Relaxed structures: Pnma BeAl2O4(100) on I-42d ZnCN2(100)

2 cells of BeAl2O4(100) on 1 of ZnCN2(100), with [010] along [001]; the film is strained by −0.2% and −1.6% in the plane and +0.6% along its normal. The learned potential PET-MAD placed the film on the substrate, for up to three pairs of terminations. DFT then relaxed up to 6 Å on each side of the interface, with the rest of the substrate held and the rest of the film rigid, and the same atoms of each slab alone.

The interface (32 Al, 16 Be, 20 C, 40 N, 64 O and 20 Zn atoms), relaxed in r2SCAN+rVV10:
192
Lattice="5.4492 0 0 0 8.6927 0 0 0 56" pbc="T T F"
N 1.839 4.69 7.53
C 0.747 4.885 7.962
Zn 3.452 4.082 8.283
N 5.048 5.148 8.392
N 3.368 2.524 9.389
C 2.213 2.099 9.626
N 1.129 1.661 9.843
Zn 4.955 6.158 10.012
Zn 4.859 2.085 10.539
N 3.218 6.002 10.826
C 2.121 6.527 10.776
N 1.005 7.024 10.825
N 5.037 3.784 11.78
N 4.534 0.599 11.873
C 0.687 3.777 12.316
C 3.432 0.566 12.395
Zn 3.415 4.7 12.421
Zn 0.716 8.321 12.368
N 1.787 3.708 12.843
N 2.33 0.595 12.921
N 3.653 6.011 13.91
C 4.768 6.519 13.946
N 0.433 7.028 13.91
Zn 2.043 2.173 14.134
Zn 2.043 6.519 14.923
N 0.433 1.665 15.147
C 4.768 2.173 15.111
N 3.653 2.682 15.147
N 1.796 4.965 16.193
N 2.291 8.074 16.193
Zn 0.681 0.395 16.702
Zn 3.406 3.951 16.702
C 0.681 4.928 16.702
C 3.406 8.111 16.702
N 5.016 4.965 17.21
N 4.52 8.074 17.21
N 0.929 1.665 18.256
C 2.043 2.173 18.293
N 3.158 2.682 18.256
Zn 4.768 6.519 18.48
Zn 4.768 2.173 19.27
N 3.158 6.011 19.493
C 2.043 6.519 19.457
N 0.929 7.028 19.493
N 4.52 0.618 20.54
N 5.016 3.728 20.54
C 3.406 0.582 21.048
C 0.681 3.764 21.048
Zn 3.406 4.741 21.048
Zn 0.681 8.298 21.048
N 2.291 0.618 21.556
N 1.796 3.728 21.556
N 3.653 6.011 22.603
C 4.768 6.519 22.639
N 0.433 7.028 22.603
Zn 2.043 2.173 22.826
Zn 2.043 6.519 23.616
N 0.433 1.665 23.84
C 4.768 2.173 23.803
N 3.653 2.682 23.84
N 1.68 4.962 24.838
N 2.345 8.024 24.93
Zn 0.661 0.27 25.308
Zn 3.316 4.014 25.335
C 0.592 4.925 25.402
C 3.455 8.001 25.452
N 4.571 7.919 25.946
N 4.958 4.941 25.973
N 2.917 2.546 26.691
N 0.723 1.518 26.928
C 1.82 2.058 26.866
Zn 4.809 6.485 27.452
Zn 4.578 2.355 27.554
N 3.025 6.191 28.081
C 1.94 6.556 28.402
N 4.779 3.843 28.765
N 0.789 6.832 28.832
C 0.504 3.715 29.116
N 1.629 3.432 29.475
Zn 3.407 4.499 30.022
Al 0.874 6.624 30.76
Al 1.092 2.254 30.93
O 5.072 1.402 31.119
O 2.451 1.3 31.181
O 2.344 5.733 31.154
O 4.941 5.665 31.162
Be 3.741 2.035 31.724
Be 3.677 6.447 31.827
O 3.655 3.598 31.869
O 0.98 7.812 32.049
O 3.736 7.925 31.956
O 0.966 3.487 32.158
Al 2.405 0.196 32.674
Al 5.051 0.219 32.656
Al 5.013 4.545 32.73
Al 2.341 4.55 32.772
O 3.734 1.35 33.322
O 3.677 5.664 33.345
O 0.993 1.14 33.543
O 0.956 5.502 33.565
Be 0.973 7.041 33.63
Be 0.964 2.675 33.671
O 2.243 3.446 34.293
O 5.134 3.45 34.282
O 2.249 7.793 34.259
O 5.162 7.797 34.267
Al 3.697 2.39 34.859
Al 3.701 6.771 34.858
Al 0.974 0.234 35.272
Al 0.968 4.595 35.302
O 2.417 1.276 35.891
O 4.973 1.274 35.892
O 2.417 5.623 35.891
O 4.973 5.62 35.892
Be 3.703 0.513 36.559
O 3.698 3.317 36.582
Be 3.703 4.859 36.559
O 3.698 7.663 36.582
O 0.975 3.52 36.804
O 0.975 7.867 36.804
Al 2.335 2.39 37.434
Al 5.06 2.39 37.434
Al 2.335 6.736 37.434
Al 5.06 6.737 37.434
O 3.694 1.26 38.063
O 3.694 5.606 38.063
O 0.969 1.462 38.285
Be 0.963 4.267 38.307
O 0.969 5.809 38.285
Be 0.963 8.614 38.307
O 2.249 3.504 38.976
O 5.142 3.507 38.976
O 2.249 7.85 38.976
O 5.142 7.854 38.976
Al 3.696 0.197 39.583
Al 3.696 4.543 39.583
Al 0.971 2.369 40
Al 0.971 6.716 40
O 2.42 1.335 40.606
O 4.975 1.331 40.607
O 2.42 5.681 40.606
O 4.975 5.678 40.607
Be 3.689 2.094 41.275
O 3.694 3.636 41.296
Be 3.689 6.441 41.275
O 3.694 7.982 41.296
O 0.968 3.433 41.519
O 0.968 7.78 41.519
Al 2.334 0.216 42.148
Al 5.059 0.217 42.149
Al 2.334 4.563 42.148
Al 5.059 4.564 42.149
O 3.699 1.347 42.779
O 3.699 5.693 42.779
O 0.974 1.144 43.001
Be 0.978 2.686 43.024
O 0.974 5.49 43.001
Be 0.978 7.032 43.024
O 2.248 3.447 43.691
O 5.143 3.45 43.692
O 2.248 7.793 43.691
O 5.143 7.797 43.692
Al 3.698 2.416 44.29
Al 3.698 6.762 44.29
Al 0.971 0.227 44.727
Al 0.971 4.574 44.727
O 2.433 1.277 45.283
O 4.961 1.277 45.285
O 2.433 5.623 45.283
O 4.961 5.624 45.285
Be 3.696 0.509 45.856
Be 3.696 4.855 45.856
O 3.695 3.331 46.069
O 3.695 7.678 46.069
O 0.97 3.481 46.225
O 0.97 7.828 46.225
Al 2.266 2.348 46.873
Al 5.125 2.349 46.874
Al 2.266 6.695 46.873
Al 5.125 6.696 46.874
O 3.696 1.335 47.48
O 3.696 5.681 47.48
O 0.971 1.357 47.597
O 0.971 5.703 47.597
Be 0.971 4.218 47.883
Be 0.971 8.565 47.883
O 2.248 3.472 48.45
O 5.142 3.472 48.449
Al 3.695 4.288 48.442
O 2.248 7.818 48.45
O 5.142 7.818 48.449
Al 3.695 8.635 48.442

The strained slab of Pnma BeAl2O4(100) alone (32 Al, 16 Be and 64 O atoms), relaxed in r2SCAN+rVV10:
112
Lattice="5.4492 0 0 0 8.6927 0 0 0 30.72" pbc="T T F"
O 2.418 1.263 6.699
O 4.981 1.263 6.699
Al 0.975 2.081 6.705
O 2.418 5.61 6.699
O 4.981 5.609 6.699
Al 0.975 6.427 6.705
Be 3.699 2.011 7.257
Be 3.699 6.357 7.257
O 3.699 3.494 7.548
O 3.699 7.841 7.548
O 0.975 3.47 7.672
O 0.975 7.816 7.672
Al 2.405 0.14 8.27
Al 4.994 0.14 8.271
Al 2.405 4.486 8.27
Al 4.994 4.486 8.271
O 3.699 1.268 8.923
O 3.699 5.615 8.923
O 0.975 1.123 9.08
O 0.975 5.47 9.08
Be 0.975 2.648 9.29
Be 0.975 6.994 9.29
O 2.239 3.414 9.864
O 5.16 3.414 9.865
O 2.239 7.761 9.864
O 5.16 7.76 9.865
Al 3.699 2.363 10.419
Al 3.699 6.71 10.419
Al 0.977 0.207 10.862
Al 0.977 4.553 10.862
O 2.421 1.241 11.461
O 4.976 1.238 11.462
O 2.421 5.588 11.461
O 4.976 5.585 11.462
Be 3.706 0.477 12.129
Be 3.706 4.824 12.129
O 3.701 3.281 12.152
O 3.701 7.628 12.152
O 0.979 3.485 12.374
O 0.979 7.831 12.374
Al 2.339 2.354 13.004
Al 5.063 2.355 13.004
Al 2.339 6.701 13.004
Al 5.063 6.701 13.004
O 3.698 1.225 13.633
O 3.698 5.571 13.633
O 0.973 1.427 13.855
Be 0.967 4.232 13.877
O 0.973 5.774 13.855
Be 0.967 8.578 13.877
O 2.252 3.469 14.545
O 5.146 3.472 14.546
O 2.252 7.815 14.545
O 5.146 7.818 14.546
Al 3.7 0.162 15.152
Al 3.7 4.508 15.152
Al 0.975 2.334 15.57
Al 0.975 6.681 15.57
O 2.423 1.3 16.175
O 4.979 1.296 16.177
O 2.423 5.646 16.175
O 4.979 5.642 16.177
Be 3.692 2.059 16.845
Be 3.692 6.405 16.845
O 3.698 3.6 16.866
O 3.698 7.947 16.866
O 0.972 3.398 17.089
O 0.972 7.745 17.089
Al 2.338 0.181 17.718
Al 5.062 0.182 17.719
Al 2.338 4.527 17.718
Al 5.062 4.528 17.719
O 3.703 1.312 18.349
O 3.703 5.658 18.349
O 0.978 1.108 18.571
Be 0.982 2.65 18.594
O 0.978 5.455 18.571
Be 0.982 6.997 18.594
O 2.252 3.412 19.261
O 5.147 3.415 19.262
O 2.252 7.758 19.261
O 5.147 7.761 19.262
Al 3.702 2.38 19.86
Al 3.702 6.727 19.86
Al 0.974 0.192 20.297
Al 0.974 4.538 20.297
O 2.436 1.241 20.853
O 4.965 1.242 20.855
O 2.436 5.588 20.853
O 4.965 5.588 20.855
Be 3.7 0.474 21.425
Be 3.7 4.82 21.425
O 3.699 3.296 21.639
O 3.699 7.642 21.639
O 0.974 3.446 21.794
O 0.974 7.792 21.794
Al 2.27 2.313 22.443
Al 5.129 2.314 22.444
Al 2.27 6.659 22.443
Al 5.129 6.66 22.444
O 3.7 1.299 23.05
O 3.7 5.646 23.05
O 0.975 1.321 23.167
O 0.975 5.668 23.167
Be 0.974 4.183 23.453
Be 0.974 8.53 23.453
O 2.252 3.437 24.019
O 5.146 3.436 24.019
Al 3.699 4.253 24.012
O 2.252 7.783 24.019
O 5.146 7.783 24.019
Al 3.699 8.599 24.012

The interface (32 Al, 16 Be, 20 C, 40 N, 64 O and 20 Zn atoms), relaxed in r2SCAN+rVV10:
192
Lattice="5.4492 0 0 0 8.6927 0 0 0 53.76" pbc="T T F"
N 0.304 1.459 7.037
C 4.766 2.172 7.025
N 3.779 2.885 7.055
Zn 2.032 2.195 7.194
N 2.441 0.159 8.19
N 1.641 4.176 8.192
C 0.643 4.594 8.734
C 3.441 8.445 8.733
Zn 0.622 0.336 8.825
Zn 3.465 4.012 8.844
N 5.055 4.994 9.258
N 4.485 8.055 9.256
N 0.913 1.716 10.317
N 3.174 2.633 10.326
C 2.043 2.175 10.363
Zn 4.767 6.527 10.491
Zn 4.771 2.173 11.357
N 3.147 5.99 11.51
C 2.044 6.518 11.485
N 0.941 7.046 11.515
N 4.52 0.618 12.584
N 5.016 3.728 12.584
C 3.406 0.582 13.093
C 0.681 3.764 13.093
Zn 3.406 4.741 13.093
Zn 0.681 8.298 13.093
N 2.291 0.618 13.601
N 1.796 3.728 13.601
N 3.653 6.011 14.647
N 0.433 7.028 14.647
C 4.768 6.519 14.684
Zn 2.043 2.173 14.871
Zn 2.043 6.519 15.661
C 4.768 2.173 15.848
N 0.433 1.665 15.884
N 3.653 2.682 15.884
N 1.796 4.965 16.931
N 2.291 8.074 16.931
Zn 0.681 0.395 17.439
Zn 3.406 3.951 17.439
C 0.681 4.928 17.439
C 3.406 8.111 17.439
N 5.016 4.965 17.947
N 4.52 8.074 17.947
N 0.929 1.665 18.994
C 2.043 2.173 19.03
N 3.158 2.682 18.994
Zn 4.768 6.519 19.217
Zn 4.768 2.173 20.007
N 3.158 6.011 20.231
C 2.043 6.519 20.194
N 0.929 7.028 20.231
N 4.52 0.618 21.277
N 5.016 3.728 21.277
C 3.406 0.582 21.785
C 0.681 3.764 21.785
Zn 3.406 4.741 21.785
Zn 0.681 8.298 21.785
N 2.291 0.618 22.294
N 1.796 3.728 22.294
N 3.703 6.064 23.288
C 4.818 6.563 23.373
N 0.473 7.087 23.384
Zn 1.972 2.157 23.567
Zn 2.125 6.591 24.347
N 0.339 1.49 24.509
C 4.706 2.067 24.488
N 3.633 2.647 24.517
N 1.856 5.002 25.486
Zn 3.562 4.23 25.77
N 2.348 8.047 25.764
C 0.707 5.088 25.938
Zn 0.675 0.398 26.159
N 5.027 5.284 26.306
C 3.346 8.236 26.427
N 1.628 2.024 27.072
N 4.337 8.459 27.145
C 2.707 2.445 27.418
N 3.787 3.017 27.672
Zn 0.251 2.337 28.41
Al 3.895 8.536 29.072
Al 3.786 4.24 29.176
O 2.474 0.737 29.485
O 5.269 0.805 29.51
O 2.389 5.136 29.453
O 5.227 5.085 29.465
Be 1.167 0.042 30.094
Be 1.096 4.455 30.053
O 1.081 2.887 30.154
O 1.095 7.25 30.247
O 3.847 7.336 30.341
O 3.844 2.993 30.431
Al 2.463 1.907 30.987
Al 2.426 6.28 30.959
Al 5.229 6.262 30.963
Al 5.232 1.928 31.117
O 1.129 0.822 31.649
O 1.105 5.135 31.624
O 3.823 5.341 31.846
O 3.841 0.98 31.879
Be 3.837 8.132 31.935
Be 3.818 3.808 31.952
O 2.542 3.031 32.556
O 5.101 3.044 32.593
O 2.563 7.383 32.554
O 5.102 7.377 32.56
Al 1.108 4.093 33.157
Al 1.107 8.404 33.152
Al 3.816 1.888 33.598
Al 3.83 6.246 33.567
O 2.377 0.863 34.188
O 5.271 0.86 34.187
O 2.377 5.209 34.188
O 5.271 5.207 34.187
Be 1.107 1.624 34.855
O 1.102 3.166 34.878
Be 1.107 5.97 34.855
O 1.102 7.513 34.878
O 3.829 2.963 35.1
O 3.829 7.309 35.1
Al 2.464 4.093 35.73
Al 5.188 4.093 35.73
Al 2.464 8.439 35.73
Al 5.188 8.44 35.73
O 1.098 0.876 36.359
O 1.098 5.223 36.359
O 3.823 0.674 36.581
Be 3.816 2.216 36.603
O 3.823 5.02 36.581
Be 3.816 6.562 36.603
O 2.547 2.975 37.272
O 5.102 2.979 37.272
O 2.547 7.322 37.272
O 5.102 7.325 37.272
Al 1.1 1.94 37.879
Al 1.1 6.286 37.879
Al 3.824 4.113 38.296
Al 3.824 8.46 38.296
O 2.379 0.805 38.903
O 5.273 0.802 38.902
O 5.273 5.148 38.902
O 2.379 5.152 38.903
Be 1.093 0.042 39.571
O 1.098 2.847 39.592
Be 1.093 4.389 39.571
O 1.098 7.193 39.592
O 3.821 3.049 39.815
O 3.821 7.396 39.815
Al 2.463 1.919 40.445
Al 5.188 1.92 40.444
Al 2.463 6.265 40.445
Al 5.188 6.266 40.444
O 1.103 0.79 41.075
O 1.103 5.136 41.075
O 3.828 0.993 41.297
Be 3.831 3.797 41.32
O 3.828 5.339 41.297
Be 3.831 8.144 41.32
O 2.547 3.032 41.988
O 5.101 3.036 41.987
O 2.547 7.379 41.988
O 5.101 7.382 41.987
Al 1.102 4.067 42.586
Al 1.102 8.414 42.586
Al 3.824 1.909 43.023
Al 3.824 6.256 43.023
O 2.365 0.859 43.581
O 5.286 0.86 43.579
O 2.365 5.206 43.581
O 5.286 5.206 43.579
Be 1.1 1.627 44.152
Be 1.1 5.974 44.152
O 1.099 3.152 44.365
O 1.099 7.498 44.365
O 3.824 3.002 44.52
O 3.824 7.348 44.52
Al 2.529 4.133 45.17
Al 5.12 4.135 45.169
Al 2.529 8.48 45.17
Al 5.12 8.481 45.169
O 1.101 0.802 45.776
O 1.101 5.148 45.776
O 3.824 0.78 45.893
O 3.824 5.126 45.893
Be 3.824 2.264 46.179
Be 3.824 6.611 46.179
Al 1.099 2.195 46.738
O 2.546 3.011 46.745
O 5.102 3.011 46.745
Al 1.099 6.541 46.738
O 2.546 7.358 46.745
O 5.102 7.357 46.745
